Relaxed structures from a DFT study of these cases:
- rutile TiO2 with 1 Be for Ti and 2 Ta for Ti in 8 formula units; lowest arrangement found, stress-free
- anatase TiO2 with 1 Be for Ti and 2 Ta for Ti in 8 formula units; lowest arrangement found, stress-free
- α-PbO2-type TiO2 with 1 Be for Ti and 2 Ta for Ti in 8 formula units; lowest arrangement found, stress-free

They can include metastable forms, forms that only their symmetry keeps from distorting, and reference structures, such as a clean host or a free molecule. Many lattices were held, and may come from another functional. Learned potentials proposed many of the starting structures, and made any amorphous part.

A crystal, started in the rutile structure (1 Be, 16 O, 2 Ta and 5 Ti atoms), loosely relaxed in PBEsol with the lattice free:
24
Lattice="4.7392 4.6265 -0.0029 4.7166 -4.604 -0.006 -4.7222 -0.0133 -5.8818" pbc="T T T"
O 3.281 -1.391 -5.871
Ti -0.045 -0.089 -5.818
Be 3.809 -1.98 -4.46
O 0.671 -0.961 -4.406
O -0.802 1.035 -4.429
O 3.788 0.952 -4.422
Ta 2.285 2.26 -4.351
O 0.637 3.487 -4.442
O 3.283 -1.4 -3.024
Ti -0.064 -0.042 -3.028
O 1.352 -3.387 -2.874
O 1.409 1.318 -2.929
O 3.145 3.292 -2.947
Ti 4.65 0.092 -2.827
Ta 2.267 -2.302 -1.671
O 3.737 -3.676 -1.469
O 0.824 -0.957 -1.512
O 3.733 0.928 -1.486
O 5.535 -0.95 -1.445
Ti 2.304 2.352 -1.224
Ti 4.708 -4.48 -0.056
O 1.374 1.264 -0.117
O 3.132 -1.345 -0.004
O 6.162 1.342 -0.039

A crystal, started in the rutile structure (BeTa2Ti5O16), relaxed in PBEsol with the lattice free:
{"group": "Cm", "cell": {"a": 9.237, "b": 11.74, "c": 6.611, "beta": 134.2}, "sites": [["Be", "2a", 0.0726, 0.5, 0.8243], ["O", "2a", 0.3265, 0.5, 0.1409], ["O", "2a", 0.3472, 0, 0.1506], ["O", "2a", 0.385, 0.5, 0.8099], ["O", "2a", 0.4073, 0, 0.8385], ["O", "4b", 0.0657, 0.1241, 0.6729], ["O", "4b", 0.0777, 0.3789, 0.7075], ["O", "4b", 0.1589, 0.1338, 0.2986], ["O", "4b", 0.1784, 0.3746, 0.3123], ["O", "4b", 0.3646, 0.246, 0.1832], ["O", "4b", 0.3755, 0.2508, 0.7996], ["Ta", "4b", 0.3763, 0.2371, 0.4923], ["Ti", "2a", 0.3527, 0.5, 0.4725], ["Ti", "4b", 0.3579, 0.1181, 0.9857], ["Ti", "4b", 0.3884, 0.3729, 0.9958]]}

A crystal, started in the rutile structure (BeTa2Ti5O16), relaxed in r2SCAN+rVV10 with the lattice free:
{"group": "Cm", "cell": {"a": 9.214, "b": 11.764, "c": 6.593, "beta": 134.23}, "sites": [["Be", "2a", 0.0681, 0.5, 0.8169], ["O", "2a", 0.3263, 0.5, 0.1405], ["O", "2a", 0.3482, 0, 0.1524], ["O", "2a", 0.3857, 0.5, 0.81], ["O", "2a", 0.4059, 0, 0.8358], ["O", "4b", 0.0654, 0.1244, 0.6719], ["O", "4b", 0.0771, 0.3793, 0.705], ["O", "4b", 0.1595, 0.1329, 0.3001], ["O", "4b", 0.1776, 0.3746, 0.3116], ["O", "4b", 0.3629, 0.2463, 0.1818], ["O", "4b", 0.3766, 0.2508, 0.8008], ["Ta", "4b", 0.3761, 0.237, 0.4931], ["Ti", "2a", 0.3553, 0.5, 0.476], ["Ti", "4b", 0.3605, 0.118, 0.9888], ["Ti", "4b", 0.3886, 0.3732, 0.9974]]}

A crystal, started in the rutile structure (BeTa2Ti5O16), relaxed in LDA with the lattice free:
{"group": "Cm", "cell": {"a": 9.147, "b": 11.656, "c": 6.553, "beta": 134.22}, "sites": [["Be", "2a", 0.0718, 0.5, 0.8222], ["O", "2a", 0.3256, 0.5, 0.1405], ["O", "2a", 0.3471, 0, 0.1518], ["O", "2a", 0.3849, 0.5, 0.8084], ["O", "2a", 0.4075, 0, 0.8382], ["O", "4b", 0.0655, 0.1236, 0.6723], ["O", "4b", 0.0778, 0.3794, 0.7062], ["O", "4b", 0.1587, 0.1325, 0.3], ["O", "4b", 0.1765, 0.3745, 0.3107], ["O", "4b", 0.3631, 0.2469, 0.1811], ["O", "4b", 0.3759, 0.2505, 0.8001], ["Ta", "4b", 0.3755, 0.2372, 0.4917], ["Ti", "2a", 0.3571, 0.5, 0.4769], ["Ti", "4b", 0.3619, 0.1182, 0.9902], ["Ti", "4b", 0.3872, 0.3732, 0.995]]}

A crystal, started in the columbite structure (1 Be, 16 O, 2 Ta and 5 Ti atoms), loosely relaxed in PBEsol with the lattice free:
24
Lattice="-0.055 -0.019 4.91 4.5731 5.5795 -0.0722 -4.5919 5.5951 0.0297" pbc="T T T"
O -1.045 4.993 0.339
O -1.117 7.882 0.273
O -1.217 2.159 0.352
O 3.565 4.824 0.35
Ta 0.036 0.778 1.179
Ti -2.303 3.818 1.171
Ti -0.089 6.533 1.219
Ti 2.302 3.788 1.37
O -3.389 5.021 1.904
O 1.168 7.774 1.937
O 1.261 2.181 1.966
O 1.025 4.981 2.031
O 3.441 6.377 2.658
O -1.286 3.498 2.834
O -1.075 6.308 2.772
O -1.297 9.07 2.908
Ti -2.359 7.438 3.628
Ta 2.196 7.457 3.596
Ti 0.006 4.594 3.688
Be -0.454 9.217 4.32
O 1.19 3.505 4.482
O 0.982 6.24 4.455
O -3.542 6.439 4.489
O 1.143 9 4.453

A crystal, started in the columbite structure (1 Be, 16 O, 2 Ta and 5 Ti atoms), loosely relaxed in PBEsol with the lattice free:
24
Lattice="0.0332 -0.0229 4.9053 4.5831 5.5953 0.0054 -4.5813 5.5937 -0.0581" pbc="T T T"
O -1.234 2.132 0.413
O -1.013 4.916 0.392
O 3.504 4.993 0.432
O -1.178 7.561 0.407
Be 1.924 4.767 0.599
Ti 0.006 0.925 1.242
Ta -2.266 3.773 1.207
Ti -0.017 6.581 1.273
O 1.079 4.926 2.004
O -3.527 4.907 2.066
O 1.303 7.705 2.106
O 1.164 1.969 2.205
O -1.19 3.409 2.867
O -0.979 6.221 2.901
O 3.529 6.203 2.917
O -1.074 8.97 2.998
Ti 0.108 4.632 3.505
Ti 2.35 7.356 3.685
Ta -2.267 7.601 3.674
Ti -0.048 10.216 3.739
O 1.326 3.567 4.524
O 1.278 8.992 4.53
O 1.229 6.097 4.621
O -3.477 6.246 4.555

A crystal, started in the columbite structure (1 Be, 16 O, 2 Ta and 5 Ti atoms), loosely relaxed in PBEsol with the lattice free:
24
Lattice="-0.0575 0.0262 4.8984 4.5803 5.5791 -0.0239 -4.5983 5.594 0.0825" pbc="T T T"
O 3.475 4.96 0.404
O -1.268 2.183 0.485
O -1.315 7.769 0.545
O -1.258 5.034 0.613
Ti 2.236 3.798 1.094
Ti -0.179 0.952 1.27
Ti -2.335 3.811 1.347
Ta 0.012 6.356 1.26
O 0.956 4.813 2.074
O 1.158 7.729 2.148
O 1.03 2.281 2.17
O -3.62 4.986 2.194
O -1.284 3.433 2.892
O 3.448 6.268 2.862
O -1.132 6.385 2.917
O -1.342 9.08 2.923
Be 0.285 3.665 3.06
Ti 2.245 7.518 3.683
Ti -0.077 10.195 3.713
Ta -2.377 7.395 3.8
O 1.166 3.47 4.455
O 1.059 6.431 4.634
O 1.136 9.11 4.566
O -3.682 6.281 4.652

A crystal, started in the columbite structure (1 Be, 16 O, 2 Ta and 5 Ti atoms), loosely relaxed in PBEsol with the lattice free:
24
Lattice="0.0455 0.0215 4.8884 4.5884 5.6055 0.0661 -4.5855 5.603 -0.0181" pbc="T T T"
O -1.095 2.006 0.267
O 3.57 4.91 0.445
O -1.225 7.735 0.393
O -1.033 4.958 0.478
Ti 0.044 6.638 1.231
Ti 0.085 0.945 1.27
Ti 2.426 3.781 1.324
Be -1.911 4.788 1.843
O -3.465 5.025 2.043
O 1.302 2.145 2.1
O 1.107 4.898 2.103
O 1.239 7.581 2.08
O -1.248 3.592 2.808
O -1.119 6.129 2.768
O 3.575 6.308 2.844
O -1.175 9.052 2.854
Ti -2.27 7.434 3.697
Ta 2.359 7.628 3.736
Ti 0.101 10.261 3.676
Ta 0.07 4.619 3.813
O 1.19 9.03 4.372
O 1.335 3.425 4.546
O -3.428 6.256 4.463
O 1.083 6.256 4.476

A crystal, started in the columbite structure (1 Be, 16 O, 2 Ta and 5 Ti atoms), loosely relaxed in PBEsol with the lattice free:
24
Lattice="-0.0335 -0.0275 4.911 4.5717 5.5951 -0.0618 -4.583 5.6044 0.0002" pbc="T T T"
O -1.123 7.906 0.245
O -1.211 2.155 0.333
O 3.572 4.829 0.341
O -1.028 4.997 0.33
Ta -0.012 0.783 1.208
Ti -2.325 3.794 1.163
Ta 0.008 6.577 1.179
Ti 2.333 3.782 1.357
O -3.387 5.034 1.87
O 1.266 2.186 1.953
O 1.045 4.991 2.009
O 1.221 7.81 1.972
O 3.413 6.427 2.665
O -1.248 3.512 2.825
O -1.065 6.313 2.779
O -1.258 9.086 2.855
Ti -2.403 7.456 3.598
Ti 2.296 7.519 3.643
Ti 0.004 4.574 3.674
Be -0.396 9.26 4.25
O 1.037 6.26 4.44
O 1.221 3.495 4.466
O -3.522 6.435 4.465
O 1.174 8.998 4.467

A crystal, started in the columbite structure (1 Be, 16 O, 2 Ta and 5 Ti atoms), relaxed in PBEsol with the lattice free:
24
Lattice="0.0429 0.0293 4.8904 4.5665 5.5886 0.0723 -4.6017 5.6179 -0.0073" pbc="T T T"
O -1.223 2.22 0.408
O -1.079 5.03 0.455
O 3.552 4.994 0.521
O -1.143 7.884 0.547
Ti 0.039 0.997 1.056
Ti -2.3 3.827 1.217
Ta 2.272 3.619 1.305
Ta 0.001 6.631 1.301
O 1.305 2.052 2.065
O 1.055 4.986 2.139
O -3.388 5.128 2.157
O 1.265 7.83 2.158
O -1.221 3.514 2.866
O -1.09 6.258 2.872
O 3.554 6.349 2.91
O -1.186 9.3 2.893
Be -2.678 6.476 3.034
Ti -0.021 4.674 3.707
Ti 2.418 7.469 3.723
Ti -0.013 10.272 3.796
O -3.521 6.332 4.437
O 1.093 6.36 4.542
O 1.179 3.684 4.641
O 1.278 9.16 4.639

A crystal, started in the columbite structure (1 Be, 16 O, 2 Ta and 5 Ti atoms), loosely relaxed in r2SCAN+rVV10 with the lattice free:
24
Lattice="0.0415 0.0264 4.8881 4.5643 5.5791 0.0677 -4.5964 5.6058 -0.0092" pbc="T T T"
O -1.221 2.213 0.405
O -1.077 5.021 0.451
O 3.544 4.986 0.508
O -1.15 7.868 0.527
Ti 0.049 1.005 1.062
Ti -2.298 3.822 1.22
Ta 2.275 3.629 1.298
Ta -0.011 6.628 1.295
O 1.303 2.057 2.071
O 1.058 4.98 2.135
O -3.389 5.116 2.149
O 1.259 7.816 2.152
O -1.216 3.501 2.86
O -1.09 6.25 2.868
O 3.548 6.327 2.902
O -1.177 9.257 2.883
Be -2.663 6.493 3.053
Ti -0.012 4.658 3.709
Ti 2.414 7.45 3.718
Ti -0.011 10.245 3.78
O -3.509 6.312 4.437
O 1.092 6.335 4.54
O 1.174 3.649 4.631
O 1.276 9.133 4.63

A crystal, started in the columbite structure (1 Be, 16 O, 2 Ta and 5 Ti atoms), loosely relaxed in LDA with the lattice free:
24
Lattice="0.0443 0.0273 4.8489 4.5356 5.5358 0.0713 -4.5666 5.5616 -0.0107" pbc="T T T"
O -1.215 2.202 0.408
O -1.069 4.983 0.448
O 3.529 4.95 0.518
O -1.14 7.807 0.512
Ti 0.042 0.988 1.06
Ti -2.28 3.784 1.208
Ta 2.257 3.589 1.291
Ta -0.002 6.573 1.285
O 1.298 2.033 2.059
O 1.048 4.946 2.114
O -3.361 5.078 2.137
O 1.26 7.76 2.139
O -1.21 3.478 2.836
O -1.083 6.201 2.849
O 3.537 6.282 2.886
O -1.17 9.197 2.865
Be -2.654 6.419 3.018
Ti -0.017 4.631 3.675
Ti 2.401 7.401 3.696
Ti -0.004 10.172 3.76
O -3.486 6.265 4.402
O 1.091 6.286 4.494
O 1.166 3.632 4.592
O 1.276 9.057 4.59
